Relaxed structures: amorphous SiO2/HfO2 with an oxide layer of 75% Nd and 25% Ta

Each slab has the added oxide between SiO2 below and HfO2 above. Learned potentials melted, quenched and relaxed it. DFT then relaxed only its middle, for up to 12 steps.

A slab (Hf24Nd6O110Si24Ta2), relaxed in r2SCAN:
166
Lattice="10.5 0 0 0 10.5 0 0 0 30" pbc="T T F"
O 4.05 3.231 5.44
O 6.595 4.036 5.513
O 1.349 4.02 5.692
O 7.47 6.649 5.703
O 6.12 1.372 5.85
O 3.249 5.728 5.923
O 5.039 7.69 5.858
Si 5.555 2.891 6.025
O 9.084 4.483 6.111
O 6.96 9.418 6.06
Si 2.902 4.169 6.173
Si 7.578 5.099 6.277
Si 6.583 7.89 6.339
O 8.576 0.774 6.531
Si 0.034 3.964 6.677
Si 3.808 7.034 6.687
Si 7.029 0.372 6.786
O 2.605 8.134 6.797
O 0.534 10.145 7.029
O 0.008 2.388 7.065
Si 9.966 0.881 7.341
O 5.448 2.96 7.631
Si 1.488 8.949 7.683
O 2.979 3.756 7.764
O 6.995 5.216 7.812
O 0.316 5.029 7.868
O 6.71 7.757 7.964
O 4.504 6.445 8.061
O 0.514 7.755 8.238
O 6.599 0.377 8.41
Si 6.077 6.374 8.531
Si 4.164 3.02 8.588
O 2.411 9.719 8.768
O 9.461 0.794 8.871
Si 0.559 6.25 8.879
O 3.743 1.508 8.996
O 2.039 6.207 9.605
Si 2.627 0.558 9.665
O 1.305 1.437 9.726
O 4.383 3.927 9.864
Si 6.693 0.339 10.031
O 9.951 5.876 10.025
Si 10.259 1.563 10.083
O 10.018 3.15 10.069
O 5.966 6.064 10.122
O 5.366 10.081 10.498
O 7.885 9.906 10.633
O 6.83 1.873 10.673
O 3.596 8.138 10.693
Si 9.662 4.501 10.886
Si 4.98 4.986 10.874
Si 2.696 6.834 10.948
O 8.024 4.354 11.055
O 2.983 0.113 11.173
Si 4.156 9.511 11.401
O 9.869 0.834 11.475
O 3.802 5.806 11.643
Si 7.073 3.146 11.674
Si 8.988 10 11.811
O 9.877 8.643 11.876
O 5.757 4.096 11.96
O 1.53 7.039 12.022
O 10.219 4.613 12.367
Si 0.42 7.866 12.892
O 4.581 9.226 12.899
O 7.647 2.842 13.123
O 8.273 10.242 13.253
Nd 8.3 5.411 13.613
O 2.036 3.016 13.764
O 1.239 8.935 13.753
O 10.176 6.815 13.859
Nd 5 7.355 13.963
O 7.259 7.906 14.305
Nd 1.031 4.879 14.565
Si 7.862 9.38 14.639
O 0.244 1.206 14.703
O 6.071 5.086 14.653
O 3.016 6.363 14.846
Si 1.756 1.935 14.881
Nd 8.601 1.949 14.962
O 9.348 4.189 15.058
O 2.558 0.551 15.208
O 9.279 9.38 15.448
Hf 0.738 9.808 15.449
O 6.88 10.46 15.386
O 4.426 2.571 15.55
O 4.422 8.384 15.924
Ta 5.205 4.149 16.004
Nd 4.668 0.275 16.242
O 1.511 2.834 16.269
Ta 3.12 7.09 16.582
O 1.848 8.578 16.754
O 4.639 5.736 16.988
O 1.673 5.792 17.015
O 6.515 3.487 17.119
O 0.704 0.155 17.348
O 9.077 2.226 17.297
Hf 0.471 2.115 17.804
O 6.002 0.536 18.339
O 3.421 0.269 18.401
Nd 6.8 5.959 18.353
O 5.58 7.954 18.615
Hf 7.457 2.19 18.694
O 3.35 4.049 18.706
O 2.888 7.42 18.718
O 8.25 7.744 18.681
Hf 1.845 9.563 18.703
O 8.432 0.358 18.89
O 8.111 4.137 18.943
Hf 1.89 5.361 18.965
O 0.543 3.74 19.063
Hf 6.958 9.368 19.143
O 0.871 1.066 19.595
O 0.251 9.038 19.885
O 5.761 2.485 19.955
O 0.215 6.022 19.986
Hf 4.423 0.677 20.13
O 5.451 5.764 20.111
Hf 4.338 7.605 20.206
Hf 4.408 3.973 20.335
Hf 9.496 4.268 20.291
Hf 9.445 7.531 20.28
Hf 9.742 0.352 20.37
O 8.691 2.272 20.596
O 3.024 9.366 20.605
O 5.587 9.498 20.585
O 3.283 2.252 20.828
O 2.986 5.769 20.758
O 8.29 5.878 20.811
O 8.295 9.259 20.823
O 4.258 0.566 22.417
O 9.507 0.566 22.41
O 4.255 4.062 22.418
O 9.505 4.063 22.412
O 4.253 7.56 22.411
O 9.502 7.561 22.406
O 1.728 0.565 22.611
O 6.975 0.561 22.608
O 1.725 4.063 22.611
O 6.974 4.06 22.61
O 1.722 7.563 22.6
O 6.973 7.562 22.6
Hf 2.842 2.314 22.902
Hf 8.091 2.312 22.895
Hf 2.839 5.814 22.895
Hf 8.089 5.812 22.889
Hf 2.839 9.312 22.893
Hf 8.089 9.311 22.887
Hf 0.253 0.561 23.998
Hf 5.503 0.559 24.002
Hf 0.25 4.062 24
Hf 5.503 4.061 24.003
Hf 0.25 7.562 23.992
Hf 5.502 7.56 23.995
O 1.396 2.313 24.425
O 4.205 2.315 24.381
O 6.648 2.309 24.421
O 9.453 2.314 24.372
O 1.395 5.815 24.419
O 4.203 5.815 24.373
O 6.647 5.813 24.417
O 9.452 5.817 24.368
O 1.397 9.309 24.417
O 4.205 9.31 24.367
O 6.648 9.308 24.417
O 9.454 9.313 24.363

A slab (Hf24Nd6O110Si24Ta2), relaxed in r2SCAN:
166
Lattice="10.5 0 0 0 10.5 0 0 0 29" pbc="T T F"
O 5.556 5.339 5.066
O 2.915 6.08 5.093
O 3.831 10.454 5.105
O 4.749 7.971 5.186
O 6.627 9.704 5.209
O 1.243 9.675 5.34
O 7.293 3.114 5.618
Si 4.431 6.442 5.571
O 9.223 9.119 5.608
Si 5.069 9.499 5.645
O 1.045 4.351 5.726
O 0.517 7.113 5.725
Si 2.395 0.167 5.903
O 1.891 1.73 5.958
O 9.864 2.401 6.029
Si 1.555 5.878 5.982
Si 6.113 4.17 6.064
Si 0.204 8.68 6.116
Si 7.862 9.688 6.286
Si 0.844 2.901 6.463
O 4.822 3.277 6.536
Si 8.362 2.306 6.595
O 8.015 0.734 6.774
O 4.457 6.346 7.185
O 5.171 9.845 7.244
O 6.718 4.893 7.403
O 2.683 10.059 7.39
O 7.599 8.615 7.501
O 1.917 5.953 7.563
O 0.293 8.938 7.723
Si 4.509 2.993 8.116
O 8.348 3.036 8.066
O 0.941 3.118 8.076
Si 3.371 5.82 8.248
Si 4.021 10.445 8.226
O 3.85 1.557 8.315
Si 7.117 3.914 8.646
O 3.652 4.265 8.665
O 5.883 2.935 8.972
Si 7.569 8.522 9.091
Si 0.042 8.441 9.255
O 3.447 6.9 9.428
O 7.009 7.063 9.433
O 0.101 6.916 9.675
O 9.006 8.926 9.725
Si 0.946 2.974 9.758
O 4.123 10.015 9.775
O 6.593 9.525 9.883
O 7.566 4.65 9.999
O 1.548 1.478 10.055
O 1.03 9.379 10.11
O 2.016 4.045 10.424
Si 6.858 5.968 10.603
O 10.202 3.279 10.813
Si 5.272 9.564 10.819
O 5.284 5.726 10.896
Si 3.998 6.714 10.909
Si 1.068 0.228 10.98
O 4.578 8.149 11.424
O 10.178 0.674 11.664
Nd 10.133 5.972 11.667
O 2.757 6.133 11.767
Si 2.429 4.506 11.913
O 7.7 6.456 11.879
O 5.825 10.171 12.186
O 2.081 10.317 12.207
O 3.778 3.813 12.447
Nd 8.402 9.848 12.522
Hf 10.069 2.801 12.834
O 1.14 4.444 12.888
O 9.838 7.941 12.925
O 8.895 4.392 13.029
O 6.29 4.369 13.274
O 8.708 1.45 13.505
Si 4.717 4.482 13.601
O 1.556 1.856 13.745
Si 1.735 0.239 13.757
Nd 4.756 8.75 13.823
Ta 7.505 5.816 13.867
O 4.442 6.076 13.902
O 6.835 7.622 14.05
O 0.36 10.167 14.445
O 2.944 10.024 14.59
O 9.094 6.145 14.899
O 8.495 9.582 14.891
O 4.228 3.886 15.044
Hf 9.969 8.137 14.969
O 10.176 2.838 15.243
Hf 9.298 0.969 15.378
O 5.762 10.369 15.486
O 6.697 5.478 15.661
Nd 2.1 2.994 15.827
O 4.181 7.783 15.862
O 7.647 1.824 16.135
Hf 4.556 5.784 16.053
O 1.18 8.053 16.084
Nd 6.796 8.265 16.487
Si 6.371 0.884 16.61
Nd 8.642 4.305 16.617
Hf 2.8 9.392 16.62
O 2.212 0.902 16.752
O 9.088 7.965 16.867
O 3.108 5.084 17.22
O 9.754 0.299 17.371
O 5.543 1.932 17.531
O 10.396 5.562 17.505
O 7.012 10.214 17.647
O 4.366 9.44 17.825
O 0.875 2.915 17.933
O 5.399 6.312 17.865
Hf 0.294 7.66 18.033
O 1.525 9.404 18.258
Hf 0.862 0.848 18.389
O 7.489 4.555 18.637
Ta 0.863 4.588 18.959
O 1.694 6.557 18.967
Hf 3.58 5.863 19.148
O 7.079 8.175 19.097
Hf 8.614 9.964 19.104
Hf 5.464 9.498 19.408
Hf 6.025 2.363 19.465
Hf 6.6 6.064 19.5
O 9.725 8.271 19.588
O 7.329 0.911 19.75
O 2.517 4.306 19.804
O 5.114 4.522 19.835
O 10.046 0.668 19.865
O 4.723 0.904 19.904
O 9.896 4.339 19.947
O 4.607 7.647 19.93
O 0.767 2.59 21.556
O 6.017 2.59 21.554
O 0.769 6.09 21.558
O 6.018 6.091 21.556
O 0.771 9.584 21.561
O 6.019 9.588 21.557
O 8.74 2.589 21.748
O 3.491 2.598 21.75
O 3.489 6.1 21.752
O 8.741 6.093 21.752
O 3.491 9.595 21.752
O 8.742 9.589 21.751
Hf 4.606 0.846 22.038
Hf 9.857 0.84 22.039
Hf 4.606 4.348 22.038
Hf 9.856 4.341 22.039
Hf 4.608 7.847 22.04
Hf 9.86 7.841 22.044
Hf 2.02 2.596 23.14
Hf 7.268 2.589 23.139
Hf 2.02 6.096 23.144
Hf 7.271 6.09 23.141
Hf 2.023 9.594 23.145
Hf 7.272 9.589 23.141
O 0.725 0.846 23.514
O 5.973 0.844 23.513
O 0.724 4.346 23.514
O 5.974 4.344 23.512
O 0.729 7.841 23.519
O 5.979 7.841 23.514
O 3.166 0.847 23.563
O 8.416 0.84 23.563
O 3.167 4.348 23.564
O 8.416 4.338 23.562
O 3.172 7.848 23.571
O 8.421 7.841 23.569

A slab (Hf24Nd6O110Si24Ta2), relaxed in r2SCAN:
166
Lattice="10.5 0 0 0 10.5 0 0 0 29" pbc="T T F"
O 7.792 6.409 5.013
O 9.318 0.576 5.127
O 5.131 6.697 5.121
O 4.4 3.028 5.203
O 6.5 4.325 5.166
O 0.735 9.336 5.151
O 9.634 3.344 5.297
O 1.735 3.892 5.388
O 2.828 7.731 5.41
O 7.236 1.981 5.452
O 10.344 5.91 5.504
Si 6.416 5.857 5.588
Si 8.843 1.992 5.787
Si 5.953 2.95 5.768
O 9.013 8.357 5.766
Si 0.259 4.372 5.907
Si 9.833 9.723 5.863
Si 9.035 6.769 5.968
Si 2.049 9.017 6.008
Si 3.193 3.701 6.116
O 2.794 10.474 6.116
Si 3.943 6.858 6.224
O 3.531 5.275 6.597
O 3.059 2.506 7.239
O 6.294 5.914 7.217
O 9.304 1.963 7.356
O 5.747 2.725 7.357
Si 2.815 0.906 7.468
O 0.318 4.396 7.535
O 8.743 6.346 7.541
O 4.352 7.884 7.46
O 1.593 8.544 7.491
O 9.842 10.011 7.463
Si 10.226 0.905 8.19
O 1.346 0.961 8.159
Si 7.461 5.685 8.319
O 3.918 0.04 8.353
O 7.516 4.09 8.636
Si 4.26 8.956 8.678
Si 6.11 3.131 8.871
Si 0.819 4.862 9.045
Si 1.534 8.03 9.023
O 1.109 6.492 9.059
O 5.725 8.92 9.339
O 2.281 4.217 9.405
O 4.91 4.033 9.48
O 7.149 6.61 9.607
O 3.026 8.42 9.636
O 9.749 0.728 9.749
O 6.684 2.013 9.81
O 0.532 8.927 9.926
O 8.344 8.965 9.892
O 10.201 4.372 10.062
Si 6.954 8.159 10.071
Si 3.564 4.17 10.404
Si 9.684 9.662 10.488
Nd 8.666 2.764 10.594
O 3.476 2.844 11.376
O 3.65 5.464 11.36
O 6.565 8.133 11.628
O 9.804 9.814 12.044
O 3.992 7.869 12.493
O 8.23 2.285 12.63
Nd 2.482 9.827 12.636
Si 5.451 8.553 12.711
O 4.962 10.123 12.87
Si 3.336 2.858 13.011
Ta 3.317 6.018 13.253
O 2.459 1.565 13.462
O 2.563 4.197 13.49
O 4.807 2.975 13.716
O 1.78 6.796 13.883
O 6.284 8.423 14.108
Si 8.063 1.87 14.163
Nd 8.946 9.198 14.282
O 0.918 9.533 14.274
O 7.223 0.423 14.361
O 4.705 6.086 14.42
O 9.515 1.674 14.821
O 3.38 9.78 14.833
O 7.162 3.002 14.918
Ta 5.376 10.23 14.938
Si 5.556 2.948 15.176
O 8.746 6.955 15.183
Nd 1.045 2.157 15.523
Si 1.912 9.518 15.555
O 5.131 1.435 15.704
Nd 0.426 6.412 15.891
Nd 6.552 6.681 15.914
O 5.276 4.085 16.255
O 1.423 4.258 16.293
O 1.887 8.167 16.412
O 5.519 9.117 16.378
O 9.128 9.596 16.407
O 1.539 0.165 16.632
O 7.134 5.301 17.933
O 10.308 5.441 18
O 7.044 7.883 18.045
O 3.465 2.729 18.125
O 10.492 2.768 18.077
O 3.562 5.235 18.123
O 7.097 2.8 18.231
Hf 8.655 9.247 18.225
O 3.659 10.427 18.202
O 6.976 10.471 18.209
Hf 5.261 4.006 18.343
Hf 1.854 4.109 18.307
O 3.678 7.94 18.29
O 0.054 8.208 18.266
Hf 2.002 9.147 18.363
Hf 8.757 4.084 18.542
Hf 5.315 9.324 18.55
O 9.052 0.316 19.486
O 1.612 0.289 19.563
Hf 3.537 1.392 19.637
Hf 7.056 1.387 19.653
Hf 0.089 1.571 19.73
Hf 3.566 6.561 19.699
Hf 7.061 6.629 19.684
Hf 10.489 6.742 19.679
O 5.364 5.47 19.825
O 1.704 5.559 19.761
O 5.304 0.289 20.017
O 8.765 5.465 19.995
O 1.799 2.832 20.117
O 5.257 2.772 20.057
O 1.837 8.047 20.129
O 8.729 8.021 20.105
O 8.816 2.806 20.164
O 5.41 8.015 20.16
O 0.054 1.642 21.806
O 3.551 1.643 21.806
O 7.052 1.644 21.807
O 0.053 6.894 21.798
O 3.554 6.895 21.797
O 7.055 6.895 21.799
O 0.054 4.169 21.996
O 3.55 4.169 21.993
O 7.052 4.171 21.995
O 0.053 9.421 21.995
O 3.558 9.422 21.994
O 7.057 9.424 21.992
Hf 1.802 3.052 22.288
Hf 5.301 3.055 22.285
Hf 8.802 3.054 22.287
Hf 1.806 8.306 22.278
Hf 5.307 8.306 22.279
Hf 8.804 8.306 22.281
Hf 0.054 0.389 23.389
Hf 3.556 0.39 23.388
Hf 7.055 0.39 23.389
Hf 0.055 5.642 23.383
Hf 3.553 5.642 23.381
Hf 7.053 5.643 23.383
O 1.801 1.683 23.764
O 5.299 1.687 23.761
O 8.805 1.685 23.761
O 1.804 4.493 23.812
O 5.301 4.497 23.807
O 8.802 4.495 23.81
O 1.802 6.935 23.75
O 5.304 6.938 23.753
O 8.806 6.936 23.755
O 1.806 9.74 23.808
O 5.308 9.743 23.81
O 8.802 9.741 23.813

A slab (Hf24Nd6O110Si24Ta2), relaxed in r2SCAN:
166
Lattice="10.5 0 0 0 10.5 0 0 0 30" pbc="T T F"
O 3.676 7.601 5.471
O 3.082 10.198 5.604
O 5.307 5.463 5.686
O 2.122 2.226 5.767
O 2.661 4.949 5.761
O 0.123 4.007 5.962
O 5.762 9.239 5.977
Si 3.829 6.07 6.068
Si 4.127 9.036 6.15
O 0.396 0.261 6.195
O 7.866 4.524 6.22
O 7.292 7.121 6.211
Si 1.979 0.696 6.343
O 8.884 2.026 6.32
Si 1.704 3.715 6.324
O 8.358 9.813 6.274
Si 9.169 3.607 6.645
Si 6.698 5.622 6.567
Si 7.172 8.71 6.643
Si 9.377 0.523 6.773
O 3.804 6.419 7.651
O 4.008 9.13 7.766
O 2.336 0.606 7.938
O 1.901 3.538 7.927
O 6.119 5.39 8.118
O 9.402 3.874 8.23
O 7.287 8.563 8.277
O 9.405 0.626 8.4
O 8.967 6.445 8.514
Si 4.685 5.792 8.842
Si 3.455 10.267 8.762
Si 9.754 5.168 9.135
O 0.86 5.498 9.187
Si 8.414 7.812 9.188
O 4.608 0.813 9.284
Si 2.023 4.333 9.287
O 3.579 4.728 9.43
O 9.569 8.867 9.531
Si 9.823 10.45 9.827
O 3.15 9.369 10.081
O 5.006 6.528 10.224
O 1.635 3.27 10.439
O 9.26 4.934 10.634
O 7.605 7.634 10.615
O 0.741 10.305 10.649
Si 5.046 1.361 10.748
O 9.063 0.913 10.862
O 6.604 1.099 10.998
O 4.673 2.875 11.109
Si 3.768 9.527 11.58
O 0.702 7.795 11.749
O 5.268 8.868 11.709
Si 7.932 1.503 11.821
Si 4.627 6.222 11.796
O 4.18 0.567 11.852
Si 6.663 7.984 11.9
O 7.905 3.179 11.997
Si 1.415 3.669 11.991
O 1.493 5.283 11.985
Si 0.93 9.431 12.023
Si 9.136 4.288 12.103
O 3.302 7.148 12.067
O 10.415 3.3 12.441
O 4.232 4.855 12.489
O 6.02 6.608 12.502
Si 1.765 6.775 12.498
Si 4.164 3.246 12.629
O 2.467 9.48 12.565
O 2.555 2.961 12.881
O 7.501 8.639 13.088
O 8.863 5.37 13.238
O 10.418 9.772 13.217
O 8.05 1.073 13.348
O 5.05 2.681 13.81
Nd 9.478 7.595 13.944
O 1.381 6.913 14.039
Nd 7.201 3.174 14.424
Nd 6.129 9.667 14.929
Nd 9.844 0.697 15.045
O 9.368 2.978 15.316
O 8.518 9.171 15.549
O 5.704 7.64 15.631
O 7.232 1.167 15.719
O 3.816 10.02 15.682
O 7.554 4.971 15.961
O 0.794 9.314 16.029
O 4.264 5.189 16.079
Nd 2.067 6.697 16.245
O 1.663 1.416 16.273
O 0.994 4.592 16.281
O 9.874 6.862 16.307
Hf 9.525 4.47 16.599
Hf 5.984 6.018 16.637
Ta 2.319 10.2 16.705
Nd 2.903 3.458 16.904
Ta 8.997 8.329 17.219
Hf 7.399 1.391 17.632
O 7.462 7.507 17.607
O 5.853 2.766 17.765
O 2.559 8.381 17.797
O 8.957 2.895 17.916
O 9.051 10.452 17.919
O 2.651 5.488 18.121
O 6.182 10.387 18.151
O 2.587 0.228 18.651
O 9.59 5.19 18.714
O 5.996 5.32 18.663
O 9.783 8.292 19.054
O 2.513 3.141 19.255
Hf 5.927 3.314 19.632
Hf 2.6 8.499 19.747
O 7.355 1.769 19.783
Hf 9.47 3.329 19.795
O 0.146 1.624 19.948
Hf 9.635 10.281 19.885
Hf 2.541 5.209 19.979
Hf 5.951 0.139 20.068
O 1.293 6.94 20.143
O 3.997 7.033 20.081
Hf 2.478 1.423 20.154
O 4.617 1.758 20.181
Hf 9.708 6.525 20.168
Hf 5.915 6.388 20.296
O 7.777 6.987 20.442
O 7.734 4.158 20.59
O 0.6 4.407 20.62
O 4.496 4.517 20.623
O 4.254 9.589 20.584
O 0.982 9.651 20.592
O 7.798 9.771 20.605
O 2.554 0.417 22.224
O 6.054 0.42 22.218
O 9.545 0.419 22.221
O 2.556 5.669 22.229
O 6.058 5.671 22.23
O 9.547 5.67 22.232
O 2.558 3.14 22.417
O 6.055 3.143 22.422
O 9.553 3.143 22.42
O 2.557 8.39 22.42
O 6.059 8.389 22.423
O 9.556 8.389 22.42
Hf 0.806 4.256 22.709
Hf 4.307 4.256 22.711
Hf 7.804 4.26 22.714
Hf 0.805 9.504 22.705
Hf 4.309 9.504 22.704
Hf 7.806 9.505 22.704
Hf 2.556 1.667 23.807
Hf 6.054 1.665 23.807
Hf 9.552 1.669 23.806
Hf 2.557 6.919 23.812
Hf 6.058 6.918 23.817
Hf 9.555 6.92 23.816
O 0.798 0.372 24.177
O 4.308 0.37 24.177
O 7.801 0.372 24.178
O 0.807 2.813 24.229
O 4.303 2.812 24.236
O 7.804 2.814 24.236
O 0.807 5.622 24.184
O 4.306 5.622 24.186
O 7.803 5.623 24.194
O 0.807 8.065 24.234
O 4.307 8.064 24.234
O 7.809 8.067 24.239

A slab (Hf24Nd6O110Si24Ta2), relaxed in r2SCAN:
166
Lattice="10.5 0 0 0 10.5 0 0 0 30" pbc="T T F"
O 2.317 4.683 5.38
O 10.159 4.002 5.542
O 4.77 3.497 5.573
O 4.715 6.122 5.65
O 7.372 3.883 5.932
Si 3.841 4.795 5.972
O 1.594 2.268 6.153
Si 1.159 3.825 6.168
O 6.919 7.622 6.184
O 6.469 1.469 6.405
O 2.811 0.039 6.526
Si 6.066 3.047 6.456
Si 8.874 3.632 6.494
O 8.157 9.908 6.526
Si 5.41 7.195 6.66
O 4.389 8.449 6.728
O 8.982 2.022 6.787
O 9.612 7.793 6.94
Si 7.846 0.887 7.083
Si 8.081 8.376 7.068
Si 2.26 1.358 7.302
Si 3.17 9.232 7.419
O 3.602 4.779 7.571
O 1.856 8.238 7.586
O 1.033 4.197 7.755
O 8.996 4.578 7.816
O 5.712 3.369 8.028
O 3.384 2.216 8.114
Si 0.318 7.854 8.061
O 5.585 6.609 8.175
O 1.217 0.791 8.405
Si 4.162 3.597 8.513
O 7.567 8.204 8.627
O 7.768 0.681 8.668
Si 10.361 4.846 8.669
O 0.245 6.421 8.835
O 3.718 9.927 8.795
O 10.392 9.069 9.037
Si 6.412 7.356 9.352
Si 0.665 10.363 9.647
O 10.202 3.881 9.948
O 3.815 4.318 9.953
O 5.539 8.494 10.024
Si 4.736 9.873 10.09
O 5.671 0.708 10.178
Si 7.344 0.806 10.23
O 10.358 1.031 10.44
O 6.802 6.267 10.481
O 2.767 7.057 10.63
O 8.155 2.228 10.727
Si 9.763 2.524 10.727
O 1.537 9.555 10.76
Si 3.266 5.496 10.994
O 7.821 10.222 11.274
Si 2.611 8.526 11.436
O 3.888 9.564 11.443
O 2.028 4.742 11.752
Si 6.168 5.723 11.873
O 4.551 5.807 11.913
O 6.628 4.203 12.148
O 10.472 2.879 12.166
Si 0.941 4.093 12.749
O 2.287 8.154 12.966
O 6.666 6.631 13.13
Nd 8.576 0.461 13.241
O 10.402 5.263 13.292
O 6.774 1.874 13.552
Si 6.429 3.43 13.587
O 9.26 8.808 13.703
O 1.555 3.525 14.13
O 4.934 3.532 14.133
O 0.351 0.19 14.395
O 7.544 4.297 14.585
Si 2.587 8.035 14.571
Si 10.288 9.171 14.846
O 9.568 2.812 14.885
Ta 9.708 4.711 14.96
Ta 6.96 6.395 14.983
O 3.07 6.604 15.12
O 3.638 9.127 15.146
Nd 4.892 0.725 15.216
O 1.099 8.294 15.276
Hf 0.946 1.807 15.378
O 7.542 0.341 15.489
O 2.855 1.856 15.733
Nd 3.517 4.325 15.675
O 8.734 6.183 15.69
O 6.625 8.066 15.758
O 5.6 5.633 15.872
O 9.506 9.24 16.269
O 0.331 4.737 16.442
Nd 7.96 2.361 16.637
O 5.575 2.168 16.746
O 10.404 1.388 16.973
Nd 4.494 7.668 17.024
Hf 7.509 9.473 16.951
O 5.513 9.989 17.259
O 3.813 5.414 17.738
Nd 0.321 8.7 18.052
O 7.593 0.615 18.296
O 1.731 0.056 18.437
O 9.404 3.239 18.448
O 8.451 8.193 18.439
O 6.809 3.454 18.541
O 1.179 6.635 18.492
O 1.497 3.289 18.606
Hf 0.219 4.87 18.59
O 6.136 6.68 18.58
Hf 5.598 1.388 18.654
Hf 0.259 1.539 18.984
Hf 5.279 4.851 18.975
O 3.458 8.253 19.084
O 4.339 2.942 19.211
O 9.925 10.196 19.486
O 9.072 5.454 19.661
O 4.5 0.262 19.78
Hf 7.616 6.997 19.859
Hf 8.103 3.492 20.095
Hf 2.514 6.805 20.063
Hf 2.742 10.101 20.051
Hf 8.152 0.059 20.236
Hf 2.721 3.446 20.2
O 3.869 5.247 20.391
O 6.756 1.672 20.529
O 9.316 1.843 20.483
O 1.298 5.023 20.521
O 1.73 1.592 20.579
O 6.687 5.093 20.614
O 1.465 8.511 20.638
O 7.025 8.776 20.628
O 2.661 3.39 22.261
O 7.912 3.387 22.264
O 2.657 6.897 22.259
O 7.909 6.886 22.263
O 2.663 10.389 22.257
O 7.914 10.382 22.265
O 0.136 3.39 22.453
O 5.388 3.389 22.458
O 0.132 6.891 22.453
O 5.384 6.889 22.455
O 0.137 10.389 22.452
O 5.389 10.388 22.458
Hf 1.254 1.639 22.742
Hf 1.25 5.142 22.744
Hf 6.5 5.14 22.749
Hf 1.253 8.64 22.741
Hf 6.502 8.638 22.748
Hf 6.504 1.638 22.751
Hf 3.916 3.388 23.845
Hf 9.168 3.387 23.846
Hf 3.913 6.89 23.843
Hf 9.166 6.888 23.845
Hf 3.916 10.387 23.843
Hf 9.171 10.386 23.844
O 2.625 1.641 24.214
O 7.877 1.64 24.22
O 2.621 5.144 24.214
O 7.875 5.14 24.219
O 2.624 8.645 24.215
O 7.875 8.637 24.221
O 5.065 1.638 24.271
O 10.317 1.637 24.266
O 5.062 5.139 24.271
O 10.315 5.139 24.268
O 5.064 8.636 24.271
O 10.317 8.639 24.268
